Relaxed structures from a DFT study of SiClN(C(CH3)(NCH(CH3)2))(CH(CH3)2) adsorbed on Ni-terminated δ-Ni2Si(100) (axes b < a < c)

They can include metastable forms and reference structures, such as a clean host or a free molecule. Learned potentials proposed many of the starting structures, and made any amorphous part.

A slab (C8ClH17N2Ni72Si37), relaxed in rev-vdW-DF2 with the first 48 atoms held:
137
Lattice="13.1821 0 0 -5.6624 11.904 0 0 0 25" pbc="T T F"
Ni -0.02 1.707 6
Ni 10.021 3.691 6
Ni 6.881 5.675 6
Ni 3.74 7.659 6
Ni 0.599 9.643 6
Ni -2.542 11.627 6
Ni 4.464 1.849 6.646
Ni 1.323 3.833 6.646
Ni -1.818 5.817 6.646
Ni 8.223 7.801 6.646
Ni 5.083 9.785 6.646
Ni 1.942 11.769 6.646
Si 8.826 1.8 6.872
Si 5.686 3.784 6.872
Si 2.545 5.768 6.872
Si -0.596 7.752 6.872
Si -3.737 9.736 6.872
Si 6.305 11.72 6.872
Si 2.235 1.8 7.232
Si -0.905 3.784 7.232
Si 9.136 5.768 7.232
Si 5.995 7.752 7.232
Si 2.854 9.736 7.232
Si -0.286 11.72 7.232
Ni 11.055 1.849 7.459
Ni 7.914 3.833 7.459
Ni 4.773 5.817 7.459
Ni 1.632 7.801 7.459
Ni -1.508 9.785 7.459
Ni -4.649 11.769 7.459
Ni 6.571 1.707 8.104
Ni 3.43 3.691 8.104
Ni 0.289 5.675 8.104
Ni -2.851 7.659 8.104
Ni 7.19 9.643 8.104
Ni 4.049 11.627 8.104
Ni 3.47 0.277 8.508
Ni 0.33 2.261 8.508
Ni 10.371 4.245 8.508
Ni 7.23 6.229 8.508
Ni 4.09 8.213 8.508
Ni 0.949 10.197 8.508
Ni 12.169 0.135 9.154
Ni 9.028 2.119 9.154
Ni 5.887 4.103 9.154
Ni 2.747 6.087 9.154
Ni -0.394 8.071 9.154
Ni -3.535 10.055 9.154
Si 1.527 4.147 9.346
Si -1.617 6.132 9.343
Si 8.422 8.117 9.304
Si 5.278 10.112 9.338
Si 7.806 0.19 9.362
Si 4.67 2.17 9.362
Si 1.189 0.145 9.781
Si 11.231 2.13 9.789
Si 8.092 4.106 9.793
Si 4.948 6.093 9.788
Si 1.821 8.089 9.78
Si -1.334 10.063 9.779
Ni 5.558 0.102 9.932
Ni 2.421 2.086 9.929
Ni -0.726 4.081 9.934
Ni 9.321 6.056 9.906
Ni 6.173 8.045 9.889
Ni 3.037 10.032 9.926
Ni 10.038 0.245 10.539
Ni 6.896 2.219 10.54
Ni 3.758 4.203 10.537
Ni 0.622 6.189 10.499
Ni -2.541 8.15 10.621
Ni 7.491 10.154 10.557
Ni 0.013 1.76 11.031
Ni 6.909 5.72 11.038
Ni 3.78 7.707 11.035
Ni 0.635 9.693 11.04
Ni -2.506 11.675 11.038
Ni 10.057 3.739 11.057
Ni 8.205 7.771 11.522
Ni 4.453 1.828 11.592
Ni 1.317 3.822 11.576
Ni -1.864 5.819 11.599
Ni 5.074 9.767 11.568
Ni 1.933 11.752 11.592
Si -0.596 7.737 12.022
Si -3.784 9.665 12.114
Ni 11.038 1.811 12.225
Si -0.899 3.734 12.235
Ni 7.888 3.79 12.219
Si 9.078 5.744 12.217
Ni 4.761 5.782 12.215
Si 5.984 7.739 12.197
Ni 1.644 7.758 12.216
Ni -1.531 9.77 12.226
Ni -4.666 11.754 12.195
Si 8.78 1.718 12.33
Si 2.228 1.789 12.258
Si 5.635 3.699 12.333
Si 2.511 5.678 12.302
Si 2.852 9.717 12.253
Si 6.255 11.636 12.29
Si -0.29 11.708 12.261
Ni 6.546 1.661 12.921
Ni 3.406 3.645 12.915
Ni 0.235 5.649 12.862
Ni 7.196 9.596 12.914
Ni 4.026 11.578 12.906
Ni -2.973 7.549 13.129
Si -1.396 6.28 14.183
H 7.557 6.667 14.461
H 6.995 9.053 14.572
H 0.44 9.783 14.73
H 0.963 7.361 15.031
N -3.246 8.026 15.044
H -4.758 10.187 14.998
C 7.797 9.347 15.323
N -1.024 7.622 15.355
Cl -2.206 4.811 15.496
C 7.816 6.816 15.519
C 8.615 8.105 15.711
C 0.761 9.364 15.695
H 1.857 9.446 15.749
C 0.363 7.89 15.796
C -2.166 8.18 15.809
H 8.385 5.942 15.862
H 6.878 6.877 16.093
H 7.185 9.693 16.17
H 0.347 9.989 16.5
H 8.802 8.186 16.792
H 0.416 6.181 17.142
C 0.703 7.242 17.142
C -2.213 8.874 17.143
H -2.934 9.701 17.142
H 1.788 7.304 17.312
H -1.231 9.271 17.406
H -2.498 8.159 17.933
H 0.202 7.735 17.987

A slab (C8ClH17N2Ni72Si37), relaxed in rev-vdW-DF2 with the first 48 atoms held:
137
Lattice="13.1821 0 0 -5.6624 11.904 0 0 0 25" pbc="T T F"
Ni -0.02 1.707 6
Ni 10.021 3.691 6
Ni 6.881 5.675 6
Ni 3.74 7.659 6
Ni 0.599 9.643 6
Ni -2.542 11.627 6
Ni 4.464 1.849 6.646
Ni 1.323 3.833 6.646
Ni -1.818 5.817 6.646
Ni 8.223 7.801 6.646
Ni 5.083 9.785 6.646
Ni 1.942 11.769 6.646
Si 8.826 1.8 6.872
Si 5.686 3.784 6.872
Si 2.545 5.768 6.872
Si -0.596 7.752 6.872
Si -3.737 9.736 6.872
Si 6.305 11.72 6.872
Si 2.235 1.8 7.232
Si -0.905 3.784 7.232
Si 9.136 5.768 7.232
Si 5.995 7.752 7.232
Si 2.854 9.736 7.232
Si -0.286 11.72 7.232
Ni 11.055 1.849 7.459
Ni 7.914 3.833 7.459
Ni 4.773 5.817 7.459
Ni 1.632 7.801 7.459
Ni -1.508 9.785 7.459
Ni -4.649 11.769 7.459
Ni 6.571 1.707 8.104
Ni 3.43 3.691 8.104
Ni 0.289 5.675 8.104
Ni -2.851 7.659 8.104
Ni 7.19 9.643 8.104
Ni 4.049 11.627 8.104
Ni 3.47 0.277 8.508
Ni 0.33 2.261 8.508
Ni 10.371 4.245 8.508
Ni 7.23 6.229 8.508
Ni 4.09 8.213 8.508
Ni 0.949 10.197 8.508
Ni 12.169 0.135 9.154
Ni 9.028 2.119 9.154
Ni 5.887 4.103 9.154
Ni 2.747 6.087 9.154
Ni -0.394 8.071 9.154
Ni -3.535 10.055 9.154
Si 1.527 4.147 9.345
Si -1.617 6.132 9.345
Si 8.422 8.117 9.303
Si 5.278 10.113 9.339
Si 7.806 0.19 9.361
Si 4.67 2.17 9.361
Si 1.189 0.145 9.78
Si 11.23 2.131 9.789
Si 8.092 4.107 9.793
Si 4.948 6.094 9.787
Si 1.821 8.09 9.779
Si -1.334 10.063 9.779
Ni 5.558 0.102 9.931
Ni 2.421 2.086 9.929
Ni -0.726 4.082 9.934
Ni 9.321 6.056 9.907
Ni 6.172 8.045 9.889
Ni 3.037 10.032 9.927
Ni 10.038 0.246 10.539
Ni 6.896 2.22 10.54
Ni 3.759 4.203 10.537
Ni 0.623 6.189 10.499
Ni -2.541 8.151 10.621
Ni 7.491 10.155 10.557
Ni 0.013 1.76 11.03
Ni 6.91 5.72 11.037
Ni 3.78 7.707 11.035
Ni 0.635 9.693 11.041
Ni -2.506 11.674 11.038
Ni 10.057 3.74 11.057
Ni 8.204 7.772 11.521
Ni 4.453 1.829 11.592
Ni 1.317 3.821 11.574
Ni -1.865 5.82 11.603
Ni 5.073 9.767 11.569
Ni 1.933 11.753 11.592
Si -0.595 7.738 12.015
Si -3.784 9.667 12.113
Ni 11.038 1.811 12.226
Si -0.899 3.733 12.235
Ni 7.887 3.791 12.218
Si 9.076 5.746 12.218
Ni 4.762 5.782 12.215
Si 5.984 7.739 12.197
Ni 1.644 7.759 12.218
Ni -1.531 9.77 12.227
Ni -4.666 11.755 12.195
Si 8.78 1.719 12.33
Si 2.228 1.789 12.258
Si 5.635 3.699 12.332
Si 2.512 5.679 12.296
Si 2.851 9.718 12.255
Si 6.255 11.636 12.289
Si -0.29 11.709 12.26
Ni 6.546 1.661 12.921
Ni 3.406 3.646 12.915
Ni 0.236 5.647 12.86
Ni 7.196 9.596 12.914
Ni 4.025 11.578 12.907
Ni -2.977 7.553 13.131
Si -1.398 6.278 14.177
H 7.554 6.667 14.464
H 6.993 9.054 14.571
H 0.315 9.861 14.757
H 0.957 7.452 14.95
N -3.25 8.025 15.049
H -4.757 10.185 14.995
N -1.027 7.622 15.347
C 7.795 9.348 15.322
Cl -2.213 4.812 15.49
C 7.81 6.818 15.523
C 8.61 8.106 15.714
C 0.697 9.421 15.691
H 1.79 9.547 15.696
C 0.362 7.93 15.753
C -2.171 8.168 15.814
H 8.377 5.943 15.868
H 6.87 6.881 16.094
H 7.184 9.699 16.168
H 0.298 9.999 16.537
H 8.793 8.191 16.795
H 0.531 6.177 17.03
C 0.772 7.249 17.062
H 1.858 7.354 17.203
C -2.215 8.823 17.167
H -2.901 9.68 17.18
H -1.223 9.167 17.464
H 0.275 7.688 17.939
H -2.549 8.096 17.925

A slab (C8ClH17N2Ni72Si37), relaxed in rev-vdW-DF2 with the first 48 atoms held:
137
Lattice="13.1821 0 0 -5.6624 11.904 0 0 0 25" pbc="T T F"
Ni -0.02 1.707 6
Ni 10.021 3.691 6
Ni 6.881 5.675 6
Ni 3.74 7.659 6
Ni 0.599 9.643 6
Ni -2.542 11.627 6
Ni 4.464 1.849 6.646
Ni 1.323 3.833 6.646
Ni -1.818 5.817 6.646
Ni 8.223 7.801 6.646
Ni 5.083 9.785 6.646
Ni 1.942 11.769 6.646
Si 8.826 1.8 6.872
Si 5.686 3.784 6.872
Si 2.545 5.768 6.872
Si -0.596 7.752 6.872
Si -3.737 9.736 6.872
Si 6.305 11.72 6.872
Si 2.235 1.8 7.232
Si -0.905 3.784 7.232
Si 9.136 5.768 7.232
Si 5.995 7.752 7.232
Si 2.854 9.736 7.232
Si -0.286 11.72 7.232
Ni 11.055 1.849 7.459
Ni 7.914 3.833 7.459
Ni 4.773 5.817 7.459
Ni 1.632 7.801 7.459
Ni -1.508 9.785 7.459
Ni -4.649 11.769 7.459
Ni 6.571 1.707 8.104
Ni 3.43 3.691 8.104
Ni 0.289 5.675 8.104
Ni -2.851 7.659 8.104
Ni 7.19 9.643 8.104
Ni 4.049 11.627 8.104
Ni 3.47 0.277 8.508
Ni 0.33 2.261 8.508
Ni 10.371 4.245 8.508
Ni 7.23 6.229 8.508
Ni 4.09 8.213 8.508
Ni 0.949 10.197 8.508
Ni 12.169 0.135 9.154
Ni 9.028 2.119 9.154
Ni 5.887 4.103 9.154
Ni 2.747 6.087 9.154
Ni -0.394 8.071 9.154
Ni -3.535 10.055 9.154
Si 7.801 0.184 9.341
Si -1.61 6.133 9.349
Si 8.424 8.114 9.31
Si 5.282 10.102 9.337
Si 4.663 2.173 9.36
Si 1.529 4.155 9.36
Si 1.189 0.145 9.781
Si 11.235 2.139 9.782
Si 8.089 4.113 9.787
Si 4.945 6.097 9.793
Si 1.811 8.078 9.789
Si -1.325 10.069 9.775
Ni 5.555 0.109 9.927
Ni 2.414 2.087 9.934
Ni -0.718 4.073 9.925
Ni 9.322 6.054 9.912
Ni 6.176 8.043 9.912
Ni 3.047 10.027 9.927
Ni 10.033 0.246 10.516
Ni 6.892 2.225 10.533
Ni 3.755 4.207 10.542
Ni 0.615 6.192 10.539
Ni -2.505 8.161 10.524
Ni 7.495 10.15 10.61
Ni 0.004 1.752 11.048
Ni 10.045 3.739 11.04
Ni 6.91 5.722 11.039
Ni 0.632 9.691 11.029
Ni -2.513 11.675 11.039
Ni 3.77 7.715 11.057
Ni 8.195 7.783 11.532
Ni 4.447 1.831 11.591
Ni 1.31 3.812 11.589
Ni -1.836 5.791 11.581
Ni 5.102 9.752 11.588
Ni 1.926 11.751 11.569
Si -3.759 9.671 12.047
Si 6.293 11.703 12.091
Si 8.759 1.725 12.245
Ni 11.01 1.829 12.228
Si -0.92 3.766 12.247
Ni 7.884 3.806 12.214
Ni 4.752 5.784 12.219
Si 9.114 5.752 12.238
Si 6.012 7.706 12.238
Ni 1.601 7.761 12.222
Si 2.795 9.709 12.224
Ni -1.507 9.75 12.199
Ni -4.647 11.742 12.238
Si 2.226 1.79 12.267
Si 5.629 3.703 12.326
Si 2.493 5.688 12.317
Si -0.651 7.658 12.313
Si -0.298 11.706 12.257
Ni 6.541 1.662 12.905
Ni 3.399 3.65 12.919
Ni 0.257 5.622 12.911
Ni -2.902 7.628 12.86
Ni 4.031 11.533 12.876
Ni 7.134 9.57 13.112
Si 5.23 10.196 14.166
H 9.087 8.135 14.359
H 11.527 1.786 14.747
N 7.799 9.601 14.975
H 9.335 0.482 15.218
H -2.76 10.155 15.187
Cl 4.299 8.629 15.277
C 8.866 8.634 15.338
N 6.089 11.029 15.526
H -2.177 8.529 15.596
H -0.228 1.53 15.777
C 11.854 1.584 15.782
H 7.454 7.051 15.777
C -2.983 9.256 15.781
C 7.241 10.396 15.874
C 9.703 0.335 16.25
C 8.35 7.504 16.227
C 11.227 0.282 16.288
H 9.122 6.725 16.319
H 11.546 2.432 16.412
H 3.592 11.316 16.645
H 9.349 1.187 16.848
H -2.943 9.52 16.846
H 8.087 7.848 17.238
H 11.516 0.144 17.342
C 7.772 10.617 17.265
H -5 11.634 17.36
H -4.625 9.911 17.524
H 6.959 10.512 17.997

A slab (C8ClH17N2Ni72Si37), relaxed in rev-vdW-DF2 with the first 48 atoms held:
137
Lattice="13.1821 0 0 -5.6624 11.904 0 0 0 25" pbc="T T F"
Ni -0.02 1.707 6
Ni 10.021 3.691 6
Ni 6.881 5.675 6
Ni 3.74 7.659 6
Ni 0.599 9.643 6
Ni -2.542 11.627 6
Ni 4.464 1.849 6.646
Ni 1.323 3.833 6.646
Ni -1.818 5.817 6.646
Ni 8.223 7.801 6.646
Ni 5.083 9.785 6.646
Ni 1.942 11.769 6.646
Si 8.826 1.8 6.872
Si 5.686 3.784 6.872
Si 2.545 5.768 6.872
Si -0.596 7.752 6.872
Si -3.737 9.736 6.872
Si 6.305 11.72 6.872
Si 2.235 1.8 7.232
Si -0.905 3.784 7.232
Si 9.136 5.768 7.232
Si 5.995 7.752 7.232
Si 2.854 9.736 7.232
Si -0.286 11.72 7.232
Ni 11.055 1.849 7.459
Ni 7.914 3.833 7.459
Ni 4.773 5.817 7.459
Ni 1.632 7.801 7.459
Ni -1.508 9.785 7.459
Ni -4.649 11.769 7.459
Ni 6.571 1.707 8.104
Ni 3.43 3.691 8.104
Ni 0.289 5.675 8.104
Ni -2.851 7.659 8.104
Ni 7.19 9.643 8.104
Ni 4.049 11.627 8.104
Ni 3.47 0.277 8.508
Ni 0.33 2.261 8.508
Ni 10.371 4.245 8.508
Ni 7.23 6.229 8.508
Ni 4.09 8.213 8.508
Ni 0.949 10.197 8.508
Ni 12.169 0.135 9.154
Ni 9.028 2.119 9.154
Ni 5.887 4.103 9.154
Ni 2.747 6.087 9.154
Ni -0.394 8.071 9.154
Ni -3.535 10.055 9.154
Si 7.801 0.184 9.341
Si -1.61 6.133 9.348
Si 8.424 8.114 9.31
Si 5.282 10.103 9.337
Si 4.663 2.173 9.36
Si 1.529 4.155 9.36
Si 1.189 0.144 9.781
Si 11.235 2.139 9.782
Si 8.089 4.113 9.787
Si 4.945 6.097 9.793
Si 1.811 8.078 9.789
Si -1.326 10.069 9.775
Ni 5.555 0.108 9.928
Ni 2.414 2.087 9.934
Ni -0.718 4.073 9.925
Ni 9.322 6.054 9.911
Ni 6.176 8.043 9.911
Ni 3.047 10.027 9.927
Ni 10.034 0.245 10.516
Ni 6.892 2.225 10.533
Ni 3.755 4.207 10.542
Ni 0.615 6.192 10.539
Ni -2.505 8.161 10.524
Ni 7.495 10.15 10.611
Ni 0.005 1.751 11.048
Ni 10.045 3.739 11.04
Ni 6.91 5.721 11.039
Ni 0.631 9.691 11.029
Ni -2.513 11.675 11.039
Ni 3.77 7.715 11.056
Ni 8.196 7.782 11.531
Ni 4.447 1.831 11.591
Ni 1.31 3.812 11.589
Ni -1.836 5.791 11.58
Ni 5.102 9.752 11.588
Ni 1.926 11.751 11.569
Si -3.76 9.671 12.049
Si 6.293 11.702 12.095
Si 8.759 1.725 12.246
Ni 11.011 1.829 12.228
Si -0.92 3.766 12.248
Ni 7.884 3.805 12.214
Ni 4.752 5.783 12.219
Si 9.114 5.751 12.237
Si 6.011 7.705 12.237
Ni 1.601 7.761 12.222
Si 2.795 9.709 12.224
Ni -1.508 9.75 12.2
Ni -4.647 11.742 12.239
Si 2.226 1.789 12.267
Si 5.628 3.702 12.326
Si 2.493 5.688 12.318
Si -0.651 7.658 12.313
Si -0.297 11.706 12.257
Ni 6.541 1.662 12.905
Ni 3.399 3.65 12.919
Ni 0.257 5.622 12.911
Ni -2.902 7.627 12.859
Ni 4.031 11.533 12.877
Ni 7.134 9.567 13.112
Si 5.228 10.192 14.166
H 9.091 8.127 14.347
H 11.582 1.777 14.771
N 7.794 9.578 14.978
H 9.361 0.509 15.208
H -2.764 10.125 15.211
Cl 4.295 8.621 15.271
C 8.858 8.608 15.334
N 6.09 11.013 15.531
H -2.19 8.497 15.623
H 7.448 7.011 15.726
H -0.192 1.491 15.817
C 11.892 1.563 15.808
C -2.997 9.225 15.799
C 7.233 10.364 15.882
C 9.715 0.346 16.243
C 8.337 7.458 16.195
C 11.238 0.267 16.297
H 9.111 6.68 16.278
H 11.589 2.411 16.441
H 3.584 11.332 16.625
H 9.37 1.199 16.846
H -2.972 9.486 16.866
H 8.063 7.779 17.21
C 7.747 10.555 17.283
H 11.513 0.117 17.353
H -4.996 11.559 17.399
H 8.506 9.823 17.548
H 6.92 10.466 18.001
